Relaxed crystal structures

YVO4 (I41/a), relaxed in B3LYP:
{"group": "I4_1/a", "origin": 2, "cell": {"a": 5.059, "c": 11.323}, "sites": [["Y", "4a", 0, 0.25, 0.125], ["V", "4b", 0, 0.25, 0.625], ["O", "16f", 0.1418, 0.0031, 0.2958]]}

Y8ZrV7O32 (I-4), relaxed in B3LYP:
{"group": "I-4", "cell": {"a": 7.224, "c": 22.568}, "sites": [["Y", "4e", 0, 0, 0.2499], ["Y", "4f", 0, 0.5, 0.0013], ["Y", "8g", 0.2448, 0.2502, 0.3745], ["Zr", "2a", 0, 0, 0], ["V", "2b", 0, 0, 0.5], ["V", "2c", 0, 0.5, 0.25], ["V", "2d", 0, 0.5, 0.75], ["V", "8g", 0.246, 0.7516, 0.8742], ["O", "8g", 0.0502, 0.7079, 0.9169], ["O", "8g", 0.0525, 0.1945, 0.166], ["O", "8g", 0.0518, 0.8035, 0.54], ["O", "8g", 0.0544, 0.1994, 0.6649], ["O", "8g", 0.0536, 0.3032, 0.2896], ["O", "8g", 0.0545, 0.3035, 0.7898], ["O", "8g", 0.0583, 0.7003, 0.4134], ["O", "8g", 0.0657, 0.7728, 0.044]]}

Y8V7MoO32 (I-4), relaxed in B3LYP:
{"group": "I-4", "cell": {"a": 7.189, "c": 22.605}, "sites": [["Y", "4e", 0, 0, 0.2492], ["Y", "4f", 0, 0.5, 0.5003], ["Y", "8g", 0.2464, 0.2504, 0.3752], ["V", "2a", 0, 0, 0], ["V", "2b", 0, 0, 0.5], ["V", "2c", 0, 0.5, 0.25], ["V", "8g", 0.2489, 0.7491, 0.8756], ["Mo", "2d", 0, 0.5, 0.75], ["O", "8g", 0.0513, 0.3049, 0.585], ["O", "8g", 0.0508, 0.7971, 0.8348], ["O", "8g", 0.0517, 0.6968, 0.2099], ["O", "8g", 0.0532, 0.3037, 0.0851], ["O", "8g", 0.0542, 0.1974, 0.4605], ["O", "8g", 0.0551, 0.197, 0.9603], ["O", "8g", 0.0556, 0.8045, 0.336], ["O", "8g", 0.0651, 0.7142, 0.7109]]}

Y8V7SiO32 (I-4), relaxed in B3LYP:
{"group": "I-4", "cell": {"a": 7.135, "c": 22.659}, "sites": [["Y", "4e", 0, 0, 0.2493], ["Y", "4f", 0, 0.5, 0.0004], ["Y", "8g", 0.2467, 0.2507, 0.6257], ["V", "2a", 0, 0, 0], ["V", "2b", 0, 0, 0.5], ["V", "2c", 0, 0.5, 0.25], ["V", "8g", 0.2491, 0.7504, 0.125], ["Si", "2d", 0, 0.5, 0.75], ["O", "8g", 0.0512, 0.1928, 0.8362], ["O", "8g", 0.0511, 0.6936, 0.0858], ["O", "8g", 0.0529, 0.6941, 0.5854], ["O", "8g", 0.054, 0.1925, 0.3348], ["O", "8g", 0.0548, 0.3086, 0.7134], ["O", "8g", 0.0552, 0.8026, 0.4602], ["O", "8g", 0.0564, 0.3029, 0.2102], ["O", "8g", 0.056, 0.8021, 0.9605]]}

Y8NbV7O32 (I-4), relaxed in B3LYP:
{"group": "I-4", "cell": {"a": 7.194, "c": 22.594}, "sites": [["Y", "4e", 0, 0, 0.2497], ["Y", "4f", 0, 0.5, 0.0006], ["Y", "8g", 0.2468, 0.2488, 0.3747], ["Nb", "2a", 0, 0, 0], ["V", "2b", 0, 0, 0.5], ["V", "2c", 0, 0.5, 0.25], ["V", "2d", 0, 0.5, 0.75], ["V", "8g", 0.2488, 0.2488, 0.1254], ["O", "8g", 0.0521, 0.1949, 0.1652], ["O", "8g", 0.0516, 0.7041, 0.9162], ["O", "8g", 0.0516, 0.8027, 0.5398], ["O", "8g", 0.0538, 0.1973, 0.6648], ["O", "8g", 0.0542, 0.6969, 0.4136], ["O", "8g", 0.0546, 0.3026, 0.2895], ["O", "8g", 0.055, 0.3032, 0.7897], ["O", "8g", 0.0621, 0.7862, 0.0416]]}

Y8CrV7O32 (I-4), relaxed in B3LYP:
{"group": "I-4", "cell": {"a": 7.148, "c": 22.675}, "sites": [["Y", "4e", 0, 0, 0.2501], ["Y", "4f", 0, 0.5, 0.0008], ["Y", "8g", 0.2492, 0.2502, 0.875], ["Cr", "2a", 0, 0, 0], ["V", "2b", 0, 0, 0.5], ["V", "2c", 0, 0.5, 0.25], ["V", "2d", 0, 0.5, 0.75], ["V", "8g", 0.2499, 0.25, 0.1251], ["O", "8g", 0.0518, 0.3057, 0.0859], ["O", "8g", 0.0521, 0.8059, 0.3355], ["O", "8g", 0.0523, 0.8055, 0.8354], ["O", "8g", 0.0532, 0.3063, 0.5852], ["O", "8g", 0.0553, 0.6975, 0.7104], ["O", "8g", 0.056, 0.1972, 0.4603], ["O", "8g", 0.0557, 0.1979, 0.9617], ["O", "8g", 0.0558, 0.6976, 0.2105]]}

Y8TiV7O32 (I-4), relaxed in B3LYP:
{"group": "I-4", "cell": {"a": 7.178, "c": 22.642}, "sites": [["Y", "4e", 0, 0, 0.25], ["Y", "4f", 0, 0.5, 0.0006], ["Y", "8g", 0.2464, 0.2511, 0.6251], ["Ti", "2a", 0, 0, 0], ["V", "2b", 0, 0, 0.5], ["V", "2c", 0, 0.5, 0.25], ["V", "2d", 0, 0.5, 0.75], ["V", "8g", 0.2471, 0.7502, 0.1258], ["O", "8g", 0.0498, 0.6998, 0.0855], ["O", "8g", 0.0518, 0.1943, 0.8347], ["O", "8g", 0.0524, 0.1957, 0.3353], ["O", "8g", 0.054, 0.3028, 0.7103], ["O", "8g", 0.0538, 0.8035, 0.46], ["O", "8g", 0.0553, 0.3028, 0.2104], ["O", "8g", 0.0583, 0.6949, 0.5856], ["O", "8g", 0.0638, 0.7883, 0.9602]]}

Y8TaV7O32 (I-4), relaxed in B3LYP:
{"group": "I-4", "cell": {"a": 7.196, "c": 22.59}, "sites": [["Y", "4e", 0, 0, 0.2497], ["Y", "4f", 0, 0.5, 0.0008], ["Y", "8g", 0.2468, 0.2489, 0.3747], ["Ta", "2a", 0, 0, 0], ["V", "2b", 0, 0, 0.5], ["V", "2c", 0, 0.5, 0.25], ["V", "2d", 0, 0.5, 0.75], ["V", "8g", 0.2487, 0.2488, 0.1254], ["O", "8g", 0.0522, 0.195, 0.1653], ["O", "8g", 0.0517, 0.7047, 0.9164], ["O", "8g", 0.0515, 0.8026, 0.5398], ["O", "8g", 0.0539, 0.1976, 0.6648], ["O", "8g", 0.054, 0.6972, 0.4135], ["O", "8g", 0.0546, 0.3026, 0.2895], ["O", "8g", 0.0551, 0.3032, 0.7897], ["O", "8g", 0.0619, 0.7856, 0.042]]}

Y8V7O28(PO4) (I-4), relaxed in B3LYP:
{"group": "I-4", "cell": {"a": 7.119, "c": 22.646}, "sites": [["Y", "4e", 0, 0, 0.2504], ["Y", "4f", 0, 0.5, 0.0006], ["Y", "8g", 0.246, 0.2528, 0.6259], ["V", "2a", 0, 0, 0], ["V", "2b", 0, 0, 0.5], ["V", "2c", 0, 0.5, 0.25], ["V", "8g", 0.2485, 0.7494, 0.1258], ["P", "2d", 0, 0.5, 0.75], ["O", "8g", 0.046, 0.6789, 0.7869], ["O", "8g", 0.0494, 0.8079, 0.1654], ["O", "8g", 0.0517, 0.3069, 0.4139], ["O", "8g", 0.0529, 0.8108, 0.6642], ["O", "8g", 0.0538, 0.3059, 0.9141], ["O", "8g", 0.0563, 0.1981, 0.5395], ["O", "8g", 0.0566, 0.1975, 0.0398], ["O", "8g", 0.0578, 0.6978, 0.2895]]}
